Relaxed structures from a DFT study of one added water molecule (whole or as two hydroxyls) in amorphous In-Ga-Zn oxide (In:Ga:Zn = 2:1:1)

They can include metastable forms and reference structures, such as a clean host or a free molecule. Learned potentials proposed many of the starting structures, and made any amorphous part.

A periodic cell (Ga18H2In36O100Zn18), relaxed in r2SCAN:
174
Lattice="12.999 0 0 0 12.999 0 0 0 12.999" pbc="T T T"
O 4.312 7.544 0.001
Zn 0.926 1.062 0.076
O 7.559 7.251 0.054
In 7.462 9.313 0.112
In 6.65 0.377 0.248
O 5.504 9.921 0.189
In 10.199 4.569 0.414
O 9.592 9.331 0.417
O 0.536 10.174 0.366
O 7.907 11.604 0.436
In 3.501 2.551 0.566
In 0.553 4.679 0.799
In 10.531 1.095 0.886
In 6.498 3.701 0.887
O 8.297 4.882 0.984
O 10.828 12.061 0.977
O 4.505 4.359 1.065
In 0.079 8.178 1.079
In 2.462 11.652 1.066
O 5.413 1.699 1.272
O 11.84 3.396 1.46
O 12.425 6.264 1.617
O 8.443 0.857 1.698
Ga 7.978 6.617 1.741
O 0.752 12.896 1.68
Zn 3.859 7.971 1.783
Zn 5.43 10.705 1.934
In 12.479 11.195 1.957
O 1.939 7.82 2.106
Ga 8.39 11.991 2.204
O 9.74 6.807 2.342
O 7.632 8.707 2.422
O 4.019 12.055 2.395
In 9.776 8.986 2.466
O 11.926 9.189 2.545
H 1.836 9.51 2.564
O 2.941 2.051 2.663
O 1.627 4.777 2.748
O 1.797 10.475 2.745
Zn 4.69 0.842 2.884
O 7.067 3.63 2.944
O 6.684 11.836 2.85
O 10.975 1.214 2.978
O 6.566 6.408 2.976
O 4.799 9.093 3.027
Zn 1.549 0.745 3.181
Ga 11.848 2.81 3.209
O 9.571 11.059 3.246
In 11.382 6.147 3.437
Ga 1.746 6.524 3.421
In 7.925 1.889 3.488
Ga 2.12 3.335 3.749
Ga 6.307 8.2 3.661
Zn 3.427 10.859 3.957
O 0.485 2.325 4.051
Ga 6.919 5.001 4.147
O 12.365 11.397 4.144
O 11.227 4.22 4.151
O 5.956 1.225 4.312
O 0.163 6.87 4.308
In 10.615 12.664 4.414
O 3.215 6.737 4.483
O 8.534 0.185 4.563
O 10.088 8.699 4.612
Zn 11.978 9.462 4.581
O 2.312 12.771 4.656
H 1.904 9.084 4.8
In 6.59 12.15 4.949
O 9.063 2.77 5.08
O 2.618 9.565 5.233
Zn 9.111 10.263 5.161
O 5.598 4.481 5.321
O 8.252 5.711 5.282
O 2.849 3.525 5.387
O 7.238 10.151 5.386
O 4.668 11.547 5.356
Zn 3.798 5.204 5.479
O 5.95 7.783 5.462
Zn 5.457 2.57 5.625
In 0.638 12.222 5.681
O 10.953 6.31 5.827
Zn 9.334 7.4 5.849
O 11.864 0.476 5.951
Zn 12.89 2.178 6.003
In 10.062 4.368 5.975
Ga 12.667 6.989 6.104
In 3.851 8.096 6.096
Ga 3.563 12.774 6.112
O 12.657 8.803 6.235
O 10.005 11.551 6.228
In 8.554 1.313 6.42
Zn 6.873 6.346 6.606
O 4.279 1.34 6.794
Ga 6.736 9.246 6.898
O 1.278 1.215 6.981
O 7.099 12.766 6.958
O 6.896 2.393 7.077
Zn 2.667 2.549 7.113
O 11.854 3.369 7.121
O 0.736 6.081 7.231
O 3.726 6.239 7.197
O 8.102 7.951 7.305
O 2.607 11.794 7.32
O 12.947 11.435 7.445
Ga 11.236 12.254 7.497
O 5.079 8.936 7.711
Zn 0.629 9.585 7.702
O 9.036 4.288 7.8
O 9.863 0.682 7.896
O 2.419 8.798 7.894
O 6.343 5.337 8.097
Ga 7.253 3.756 8.249
In 8.527 11.965 8.307
In 5.776 0.885 8.361
Zn 11.301 2.001 8.416
O 2.555 3.869 8.538
In 12.955 4.673 8.534
O 7.34 10.251 8.504
In 2.245 6.872 8.607
In 3.635 10.403 8.632
In 4.447 4.765 8.659
In 1.293 12.893 8.678
O 10.374 11.086 8.811
O 5.419 2.889 9.147
O 12.198 0.331 9.156
O 4.812 12.129 9.201
O 11.158 5.467 9.254
In 8.375 8.663 9.464
O 0.008 9.26 9.519
Ga 9.61 4.458 9.595
Zn 5.258 7.772 9.589
O 7.445 0.221 9.698
Ga 11.338 9.868 9.77
O 0.234 3.108 9.888
O 2.511 1.03 9.955
O 10.411 2.745 9.965
O 7.908 3.541 9.986
O 0.895 6.093 9.954
O 3.982 6.318 10.03
O 2.037 11.331 9.96
O 10.309 8.385 10.107
O 7.038 7.313 10.222
O 4.854 9.56 10.386
In 6.361 11.231 10.443
In 2.211 2.987 10.491
Ga 11.55 12.832 10.804
In 8.663 1.727 10.857
In 11.309 6.674 10.917
Zn 5.927 3.206 10.982
O 8.062 10.138 11.129
In 3.508 12.572 11.099
O 9.339 5.602 11.22
O 2.391 8.436 11.201
O 11.723 11.021 11.239
In 1 10.025 11.292
O 9.791 0.001 11.352
In 11.905 2.947 11.456
Ga 1.387 6.939 11.501
O 3.917 3.435 11.557
Ga 7.568 6.149 11.575
O 5.473 12.529 11.811
O 6.21 4.955 11.925
O 12.752 7.737 12.022
O 12.277 0.967 12.112
Ga 4.073 9.176 12.072
O 7.089 2.187 12.246
O 11.883 4.918 12.2
In 4.142 5.558 12.328
O 3.033 10.751 12.327
In 9.762 11.098 12.361
O 9.995 2.613 12.59
O 2.014 5.727 12.682
O 1.382 2.95 12.829
O 2.803 0.533 12.905

A periodic cell (Ga18H2In36O100Zn18), relaxed in HSE06:
174
Lattice="12.999 0 0 0 12.999 0 0 0 12.999" pbc="T T T"
O 7.579 7.256 0.04
O 4.311 7.533 0.008
Zn 0.917 1.078 0.088
In 7.461 9.302 0.119
In 6.623 0.403 0.227
O 5.522 9.932 0.16
O 0.513 10.15 0.312
O 9.55 9.387 0.416
O 7.874 11.664 0.424
In 10.207 4.546 0.465
In 3.492 2.553 0.58
In 0.558 4.686 0.8
In 10.526 1.117 0.911
In 6.505 3.698 0.919
O 8.295 4.883 0.942
O 10.859 12.103 0.939
O 4.524 4.342 1.062
In 0.062 8.174 1.069
In 2.505 11.677 1.054
O 5.404 1.695 1.278
O 11.814 3.418 1.477
O 12.443 6.256 1.621
O 8.448 0.856 1.743
Ga 8 6.612 1.72
O 0.779 12.874 1.656
Zn 3.823 7.934 1.794
In 12.501 11.168 1.907
Zn 5.438 10.678 1.952
O 1.912 7.797 2.092
Ga 8.354 11.991 2.196
O 9.77 6.783 2.293
O 7.657 8.662 2.422
In 9.811 8.968 2.436
O 4.045 12.059 2.39
O 11.912 9.209 2.489
H 1.869 9.489 2.534
O 2.951 2.036 2.679
O 1.644 4.766 2.731
O 1.861 10.455 2.682
Zn 4.722 0.838 2.898
O 7.162 3.599 2.945
O 6.697 11.787 2.912
O 10.94 1.27 2.978
O 6.595 6.354 2.95
O 4.827 9.047 2.987
Zn 1.551 0.732 3.168
Ga 11.839 2.847 3.223
O 9.575 11.066 3.18
In 11.389 6.164 3.432
Ga 1.742 6.512 3.415
In 7.994 1.858 3.538
Ga 6.304 8.13 3.618
Ga 2.112 3.326 3.736
O 0.469 2.333 4.043
Zn 3.395 10.886 3.96
O 12.468 11.484 4.047
Ga 6.948 4.967 4.141
O 11.183 4.245 4.153
O 6.021 1.214 4.323
O 0.169 6.769 4.322
In 10.672 12.663 4.324
O 3.237 6.725 4.438
O 10.045 8.684 4.571
O 8.595 0.128 4.652
O 2.309 12.777 4.668
Zn 11.762 9.732 4.841
H 1.846 9.155 5.009
Zn 9.025 10.29 5.037
In 6.589 12.172 5.002
O 9.075 2.739 5.14
O 2.689 9.552 5.245
O 5.603 4.443 5.274
O 8.257 5.7 5.286
O 4.664 11.587 5.343
O 2.829 3.53 5.371
Zn 3.814 5.191 5.435
O 5.97 7.773 5.424
O 7.226 10.209 5.469
Zn 5.492 2.55 5.642
In 0.615 12.31 5.677
O 11.828 0.496 5.922
O 10.947 6.324 5.86
Zn 9.333 7.416 5.852
O 10.472 11.192 5.909
Zn 12.864 2.195 6.006
In 10.05 4.381 5.985
Ga 12.669 7 6.086
In 3.904 8.075 6.054
Ga 3.554 12.775 6.128
O 12.741 8.809 6.208
In 8.546 1.284 6.463
Zn 6.892 6.378 6.601
O 4.294 1.333 6.801
O 1.261 1.212 6.97
Ga 6.759 9.301 6.966
O 7.145 12.742 7.048
O 6.907 2.376 7.109
Zn 2.667 2.543 7.082
O 11.833 3.351 7.157
O 0.709 6.074 7.231
O 3.73 6.241 7.155
O 8.096 7.979 7.32
O 12.964 11.466 7.43
O 2.621 11.814 7.354
Ga 11.191 12.109 7.374
O 5.084 8.944 7.694
Zn 0.634 9.595 7.724
O 9.89 0.51 7.822
O 9.029 4.289 7.803
O 2.42 8.802 7.927
O 6.339 5.327 8.059
Ga 7.248 3.756 8.265
In 5.767 0.891 8.392
Zn 11.294 1.916 8.406
O 2.597 3.852 8.515
In 12.923 4.692 8.544
In 4.454 4.778 8.634
In 2.248 6.856 8.554
O 7.333 10.275 8.574
In 3.63 10.405 8.621
In 8.481 12.036 8.59
O 10.308 10.986 8.679
In 1.275 12.894 8.682
O 12.226 0.34 9.211
O 5.425 2.909 9.154
O 4.83 12.108 9.222
O 11.155 5.476 9.285
In 8.37 8.673 9.48
O 12.982 9.324 9.536
Ga 9.606 4.466 9.585
Zn 5.247 7.76 9.577
O 7.405 0.366 9.77
Ga 11.3 9.888 9.773
O 2.51 1.033 9.935
O 10.404 2.735 9.938
O 0.265 3.168 9.926
O 0.927 6.098 9.916
O 7.91 3.569 9.999
O 3.972 6.317 9.988
O 2.035 11.343 9.969
O 10.29 8.396 10.116
O 7.03 7.334 10.22
In 2.243 2.992 10.447
O 4.809 9.531 10.39
In 6.262 11.146 10.537
Ga 11.545 12.862 10.833
In 8.661 1.794 10.917
In 11.247 6.675 10.95
Zn 5.909 3.232 10.995
O 8.038 10.171 11.141
In 3.485 12.582 11.09
O 9.314 5.626 11.184
O 2.366 8.429 11.25
O 11.629 11.044 11.223
O 9.75 0.002 11.257
In 1.018 10.024 11.28
In 11.886 2.962 11.429
Ga 1.365 6.921 11.478
O 3.895 3.433 11.569
Ga 7.552 6.153 11.566
O 5.441 12.544 11.814
O 6.185 4.979 11.921
O 12.725 7.679 12.021
O 12.253 1.009 12.13
Ga 4.046 9.154 12.088
O 11.841 4.899 12.213
O 7.075 2.223 12.282
In 4.13 5.549 12.345
O 3.043 10.754 12.329
In 9.73 11.149 12.374
O 9.984 2.605 12.598
O 2.009 5.71 12.651
O 2.799 0.541 12.884
O 1.401 2.951 12.922

A periodic cell (Ga18In36O99Zn18), relaxed in r2SCAN:
171
Lattice="12.999 0 0 0 12.999 0 0 0 12.999" pbc="T T T"
O 1.367 2.978 0.025
O 7.552 7.3 0.013
In 7.467 9.358 0.033
Zn 0.859 1.122 0.132
O 5.503 9.962 0.115
In 6.61 0.421 0.208
In 10.161 4.634 0.303
O 9.584 9.443 0.335
O 7.887 11.696 0.403
O 0.693 10.313 0.532
In 3.45 2.563 0.597
In 0.533 4.732 0.815
In 10.539 1.273 0.918
In 6.474 3.7 0.862
O 8.249 4.918 0.881
O 10.771 12.22 0.858
In 2.393 11.736 0.962
O 4.496 4.366 1.073
In 0.148 8.226 1.11
O 5.347 1.67 1.277
O 11.72 3.389 1.433
O 12.415 6.31 1.606
O 8.462 0.965 1.682
Ga 7.946 6.629 1.68
O 0.721 12.882 1.725
Zn 3.852 8.029 1.754
Zn 5.475 10.77 1.832
In 12.285 11.282 1.89
O 1.972 7.825 2.049
O 9.709 6.849 2.238
Ga 8.398 12.101 2.177
O 7.598 8.825 2.353
In 9.728 9.027 2.372
O 11.872 9.237 2.436
O 3.862 11.909 2.386
O 2.903 2.014 2.697
O 1.623 4.853 2.765
O 6.644 11.968 2.77
Zn 4.627 0.807 2.903
O 7.083 3.702 2.904
O 6.577 6.488 2.946
O 11.066 1.214 2.988
O 4.821 9.172 2.99
O 9.622 11.133 3.148
Ga 11.829 2.875 3.218
Zn 1.394 0.773 3.284
In 11.323 6.218 3.397
Ga 1.717 6.622 3.424
In 7.917 1.951 3.486
Ga 2.135 3.385 3.729
Ga 6.349 8.29 3.652
O 0.471 2.437 4.048
Zn 3.732 10.681 3.953
O 11.161 4.297 4.095
Ga 6.944 5.07 4.11
O 12.465 11.325 4.079
O 5.958 1.307 4.268
O 0.099 6.987 4.255
In 10.722 12.683 4.438
O 8.573 0.217 4.518
O 3.185 6.847 4.479
O 10.043 8.699 4.511
Zn 11.923 9.408 4.494
O 2.127 12.85 4.739
O 2.416 9.72 4.926
In 6.636 12.248 4.92
O 9.037 2.828 5.07
Zn 9.103 10.305 5.069
O 7.219 10.199 5.238
O 4.673 11.798 5.217
O 2.945 3.634 5.324
O 5.639 4.579 5.314
O 8.259 5.771 5.252
O 5.925 7.846 5.413
Zn 3.851 5.342 5.453
In 1.098 11.222 5.543
Zn 5.469 2.654 5.59
O 10.937 6.372 5.815
Zn 9.299 7.439 5.819
O 11.682 0.613 6.039
Zn 12.94 2.057 5.987
In 10.092 4.401 5.963
In 3.647 8.301 5.99
Ga 3.489 12.938 6.014
Ga 12.652 7.048 6.065
O 10.092 11.494 6.136
O 12.604 8.87 6.224
In 8.6 1.335 6.398
Zn 6.804 6.412 6.534
O 4.284 1.435 6.756
Ga 6.673 9.337 6.783
O 7.135 12.792 6.941
O 1.328 1.481 7.13
O 6.913 2.426 7.052
Zn 2.719 2.734 7.064
O 11.856 3.407 7.068
O 0.729 6.105 7.159
O 3.785 6.391 7.172
O 8.046 8.037 7.243
O 2.643 11.813 7.208
O 0.013 11.434 7.328
O 4.928 9.314 7.361
Ga 11.301 12.256 7.391
O 9.051 4.338 7.775
O 2.323 8.839 7.818
Zn 0.48 9.543 7.816
O 9.798 0.674 7.932
O 6.398 5.402 8.074
Ga 7.28 3.799 8.209
In 5.771 0.93 8.304
Zn 11.276 1.985 8.293
O 7.306 10.299 8.446
In 8.537 12.008 8.365
O 2.588 4.056 8.505
In 12.93 4.697 8.466
In 2.233 6.878 8.531
In 1.292 12.932 8.52
In 4.503 4.87 8.603
In 3.611 10.451 8.569
O 10.405 11.084 8.739
O 12.214 0.336 9.075
O 5.398 2.952 9.114
O 11.158 5.528 9.222
O 4.778 12.181 9.173
In 8.348 8.702 9.375
Ga 9.634 4.49 9.562
O 12.941 9.233 9.602
O 7.386 0.27 9.7
Ga 11.288 9.913 9.813
O 2.504 1.056 9.87
O 10.448 2.78 9.882
O 0.306 3.236 9.906
O 0.809 6.251 9.899
Zn 5.262 7.681 9.932
O 2 11.36 9.874
O 7.919 3.583 9.958
O 3.935 6.311 10.066
O 10.261 8.42 10.119
O 7.095 7.316 10.23
O 4.853 9.542 10.323
In 2.293 3.02 10.36
In 6.318 11.286 10.394
Ga 11.591 12.886 10.742
In 8.668 1.772 10.808
In 11.389 6.746 10.865
Zn 5.898 3.238 10.95
In 3.476 12.635 11.023
O 8.032 10.207 11.062
O 9.793 0.01 11.151
O 9.378 5.606 11.23
O 2.388 8.501 11.202
In 1 10.091 11.293
O 11.777 11.078 11.25
In 11.913 3.006 11.388
Ga 1.394 6.993 11.47
O 3.891 3.421 11.581
Ga 7.604 6.13 11.584
O 5.419 12.548 11.797
O 6.179 4.993 11.887
Ga 4.052 9.226 12.042
O 12.281 1.036 12.055
O 12.79 7.846 12.056
O 7.062 2.228 12.224
O 11.909 4.972 12.176
O 3.026 10.81 12.248
In 9.699 11.22 12.286
In 4.109 5.559 12.351
O 9.969 2.659 12.489
O 1.989 5.74 12.621
O 2.729 0.561 12.854
O 4.321 7.581 12.965

A periodic cell (Ga18H2In36O100Zn18), relaxed in r2SCAN:
174
Lattice="12.999 0 0 0 12.999 0 0 0 12.999" pbc="T T T"
O 7.572 7.263 0.007
O 4.302 7.553 0.014
In 7.475 9.32 0.046
Zn 0.886 1.04 0.11
O 5.523 9.943 0.107
In 6.622 0.438 0.214
In 10.2 4.593 0.316
O 9.566 9.423 0.366
O 0.52 10.183 0.37
O 7.878 11.703 0.414
In 3.462 2.544 0.584
In 0.53 4.669 0.746
In 10.582 1.224 0.926
In 6.483 3.703 0.887
O 8.3 4.874 0.92
O 10.807 12.173 0.907
In 12.942 8.146 1.019
O 4.494 4.361 1.066
In 2.442 11.647 1.111
O 5.378 1.702 1.284
O 11.773 3.318 1.407
O 12.313 6.198 1.543
O 8.476 0.945 1.712
Ga 7.965 6.589 1.672
O 0.731 12.824 1.713
Zn 3.84 7.959 1.802
Zn 5.53 10.774 1.818
O 1.88 7.722 1.938
In 12.363 11.156 1.912
Ga 8.399 12.082 2.182
O 9.678 6.867 2.304
H 1.79 9.186 2.309
O 7.573 8.836 2.37
In 9.718 9.031 2.423
O 11.825 9.168 2.439
O 4.016 11.993 2.43
O 2.9 1.989 2.68
O 1.62 4.774 2.686
O 1.783 10.136 2.668
Zn 4.668 0.843 2.904
O 7.108 3.667 2.927
O 6.574 6.455 2.927
O 6.697 11.903 2.867
O 11.014 1.252 3.007
O 4.797 9.168 2.984
Ga 11.844 2.88 3.213
O 9.607 11.134 3.176
Zn 1.409 0.714 3.274
In 11.313 6.235 3.404
Ga 1.708 6.525 3.358
In 7.988 1.93 3.519
Ga 6.314 8.247 3.62
Ga 2.115 3.337 3.711
H 2.046 9.906 3.652
O 0.466 2.379 4.044
Zn 3.953 10.79 4.024
O 11.145 4.294 4.071
Ga 6.95 5.047 4.111
O 12.512 11.359 4.09
O 0.138 6.844 4.238
O 5.998 1.303 4.287
O 3.21 6.839 4.357
In 10.772 12.697 4.398
O 8.625 0.189 4.629
O 9.937 8.736 4.571
O 2.207 12.796 4.714
Zn 11.599 9.743 4.934
O 2.565 9.77 4.997
Zn 8.962 10.389 5.034
In 6.645 12.303 5.003
O 9.051 2.82 5.109
O 2.885 3.63 5.315
O 5.618 4.562 5.288
O 8.234 5.772 5.267
Zn 3.829 5.316 5.37
O 5.872 7.856 5.394
O 7.139 10.24 5.357
O 4.724 11.791 5.449
Zn 5.491 2.648 5.608
In 1.122 11.234 5.572
O 10.937 6.388 5.789
Zn 9.27 7.433 5.832
O 10.434 11.209 5.939
Zn 12.96 2.01 5.997
In 10.116 4.402 5.963
Ga 12.677 7.037 6.019
In 3.711 8.232 5.996
O 11.667 0.594 6.059
Ga 3.46 12.969 6.087
O 12.7 8.85 6.227
In 8.614 1.348 6.464
Zn 6.776 6.427 6.525
O 4.29 1.464 6.784
Ga 6.69 9.357 6.899
O 7.187 12.794 7.045
O 1.399 1.379 7.066
O 6.908 2.422 7.062
Zn 2.699 2.744 7.074
O 11.876 3.367 7.058
O 0.728 6.092 7.139
O 3.745 6.331 7.095
O 8.027 8.028 7.273
O 2.639 11.793 7.256
O 0.03 11.413 7.352
Ga 11.29 12.185 7.355
O 5.013 9.026 7.64
O 9.044 4.293 7.755
O 2.366 8.828 7.804
Zn 0.521 9.519 7.84
O 9.841 0.56 7.91
O 6.376 5.403 8.055
Ga 7.257 3.802 8.214
In 5.763 0.926 8.341
Zn 11.298 1.937 8.288
In 12.945 4.676 8.449
O 2.571 4.023 8.532
In 2.237 6.857 8.507
O 7.302 10.324 8.513
In 4.483 4.855 8.6
In 3.619 10.436 8.606
In 8.52 12.058 8.604
In 1.293 12.917 8.57
O 10.365 11.006 8.651
O 12.223 0.307 9.091
O 5.411 2.964 9.117
O 11.148 5.484 9.175
O 4.78 12.169 9.205
In 8.343 8.704 9.405
Ga 9.626 4.458 9.538
Zn 5.238 7.808 9.575
O 12.942 9.233 9.607
O 7.34 0.346 9.794
Ga 11.274 9.89 9.781
O 2.473 1.035 9.946
O 10.427 2.734 9.861
O 0.28 3.169 9.854
O 0.822 6.197 9.859
O 2.013 11.335 9.921
O 7.914 3.593 9.959
O 3.952 6.378 9.971
O 10.256 8.395 10.09
O 7.02 7.363 10.211
In 2.25 3.011 10.428
O 4.804 9.572 10.369
In 6.261 11.237 10.489
Ga 11.566 12.857 10.74
In 11.328 6.687 10.825
In 8.665 1.796 10.859
Zn 5.899 3.241 10.958
O 8.04 10.22 11.084
In 3.443 12.595 11.1
O 9.753 12.969 11.097
O 9.352 5.61 11.187
O 2.369 8.46 11.21
O 11.687 11.051 11.216
In 0.991 10.061 11.307
In 11.911 2.936 11.359
Ga 1.376 6.947 11.435
Ga 7.569 6.157 11.523
O 3.908 3.421 11.571
O 5.394 12.548 11.848
O 6.184 4.995 11.892
O 12.731 7.715 11.987
O 12.269 0.979 12.067
O 11.898 4.894 12.124
Ga 4.032 9.174 12.067
O 7.064 2.251 12.246
In 4.124 5.56 12.333
In 9.719 11.204 12.328
O 3.007 10.756 12.354
O 9.98 2.613 12.499
O 1.991 5.672 12.557
O 2.762 0.51 12.935
O 1.372 2.92 12.891

A periodic cell (Ga18H2In36O100Zn18), relaxed in HSE06:
174
Lattice="12.999 0 0 0 12.999 0 0 0 12.999" pbc="T T T"
O 7.597 7.259 0.035
Zn 0.877 1.03 0.117
O 1.359 2.906 0.075
In 7.47 9.31 0.055
O 5.523 9.923 0.12
In 6.593 0.431 0.186
In 10.186 4.5 0.288
O 0.509 10.169 0.326
O 9.532 9.46 0.378
O 7.878 11.758 0.412
In 3.439 2.529 0.6
In 0.523 4.681 0.763
In 6.474 3.681 0.904
O 8.302 4.862 0.879
O 10.842 12.193 0.879
In 10.565 1.223 0.97
In 12.954 8.147 0.991
O 4.495 4.332 1.064
In 2.452 11.663 1.091
O 5.376 1.691 1.27
O 11.7 3.321 1.434
O 12.341 6.214 1.551
Ga 7.997 6.554 1.677
O 0.746 12.8 1.712
O 8.501 0.969 1.752
Zn 3.835 7.953 1.769
Zn 5.54 10.758 1.837
O 1.882 7.733 1.945
In 12.369 11.148 1.892
Ga 8.383 12.108 2.188
O 9.675 6.882 2.341
H 1.792 9.192 2.29
O 7.568 8.883 2.385
In 9.714 9.042 2.424
O 11.808 9.176 2.362
O 4.011 11.988 2.406
O 1.773 10.144 2.628
O 2.92 1.996 2.703
O 1.621 4.804 2.703
Zn 4.693 0.83 2.905
O 7.149 3.688 2.92
O 6.601 6.454 2.913
O 6.685 11.934 2.861
O 11.049 1.236 3.029
O 4.789 9.149 2.974
Ga 11.833 2.884 3.23
O 9.61 11.159 3.153
Zn 1.413 0.741 3.254
In 11.319 6.216 3.383
Ga 1.685 6.551 3.373
In 7.999 1.946 3.538
Ga 6.317 8.239 3.603
H 2.004 9.943 3.615
Ga 2.118 3.357 3.7
O 0.467 2.407 4.037
Zn 3.929 10.785 4
O 11.139 4.3 4.084
Ga 6.949 5.057 4.117
O 12.498 11.334 4.084
O 0.106 6.857 4.242
O 6.029 1.33 4.282
O 3.162 6.868 4.407
In 10.781 12.692 4.407
O 8.632 0.194 4.639
O 9.935 8.754 4.569
O 2.158 12.86 4.743
O 2.519 9.81 4.969
Zn 11.586 9.751 5.002
Zn 8.967 10.414 4.993
In 6.646 12.324 4.998
O 9.058 2.814 5.128
O 2.885 3.663 5.297
O 5.611 4.562 5.27
O 8.226 5.77 5.28
O 4.706 11.877 5.342
Zn 3.834 5.346 5.385
O 5.884 7.843 5.361
O 7.155 10.289 5.35
Zn 5.509 2.653 5.617
In 1.109 11.277 5.556
O 10.913 6.376 5.809
Zn 9.257 7.44 5.818
O 10.43 11.221 5.943
Zn 12.959 2.017 5.995
In 10.109 4.404 5.969
Ga 12.649 7.014 6.026
In 3.706 8.285 5.966
O 11.682 0.583 6.062
Ga 3.457 12.986 6.072
O 12.653 8.81 6.278
In 8.602 1.339 6.463
Zn 6.774 6.458 6.534
O 4.301 1.464 6.783
Ga 6.686 9.419 6.88
Zn 2.708 2.746 7.021
O 7.176 12.797 7.047
O 1.373 1.424 7.115
O 6.919 2.421 7.081
O 11.87 3.374 7.073
O 0.718 6.054 7.12
O 3.803 6.375 7.119
O 2.639 11.822 7.244
O 7.992 8.062 7.273
O 0.036 11.401 7.334
O 4.936 9.298 7.383
Ga 11.297 12.181 7.36
O 9.068 4.284 7.77
O 2.362 8.813 7.811
Zn 0.523 9.51 7.847
O 9.831 0.558 7.894
O 6.406 5.388 8.05
Ga 7.288 3.796 8.226
In 5.768 0.924 8.346
Zn 11.292 1.919 8.272
In 2.246 6.834 8.445
O 2.646 4.026 8.482
In 12.924 4.685 8.46
O 7.301 10.329 8.529
In 4.528 4.862 8.592
In 3.619 10.446 8.568
O 10.354 11.007 8.647
In 8.519 12.063 8.597
In 1.292 12.911 8.555
O 12.22 0.28 9.074
O 5.42 2.956 9.138
O 11.156 5.485 9.222
O 4.785 12.158 9.21
In 8.317 8.7 9.404
Ga 9.652 4.429 9.547
O 12.925 9.264 9.62
O 7.343 0.342 9.784
O 0.885 6.19 9.815
Ga 11.246 9.886 9.788
O 2.482 1.01 9.925
O 10.461 2.722 9.869
O 0.344 3.219 9.878
O 2.028 11.326 9.907
O 7.945 3.572 9.966
O 3.953 6.276 10.048
Zn 5.251 7.661 9.967
O 10.23 8.386 10.079
In 2.33 2.993 10.309
O 7.089 7.307 10.264
O 4.816 9.515 10.359
In 6.255 11.219 10.471
Ga 11.556 12.844 10.728
In 8.673 1.777 10.861
In 11.271 6.681 10.87
Zn 5.894 3.231 10.978
O 8.004 10.202 11.098
In 3.444 12.587 11.086
O 9.744 12.959 11.074
O 9.373 5.568 11.224
O 2.358 8.453 11.243
O 11.636 11.046 11.216
In 11.953 2.917 11.343
In 1.005 10.057 11.284
Ga 1.375 6.925 11.407
O 3.876 3.388 11.585
Ga 7.605 6.103 11.596
O 5.389 12.519 11.829
O 6.18 4.979 11.918
O 12.314 0.973 12.004
O 12.719 7.655 11.976
O 11.894 4.846 12.143
Ga 4.019 9.187 12.079
O 7.073 2.236 12.251
O 3.009 10.762 12.347
In 9.704 11.226 12.338
In 4.094 5.517 12.353
O 9.995 2.547 12.487
O 1.975 5.669 12.559
O 2.758 0.503 12.91
O 4.31 7.535 12.979
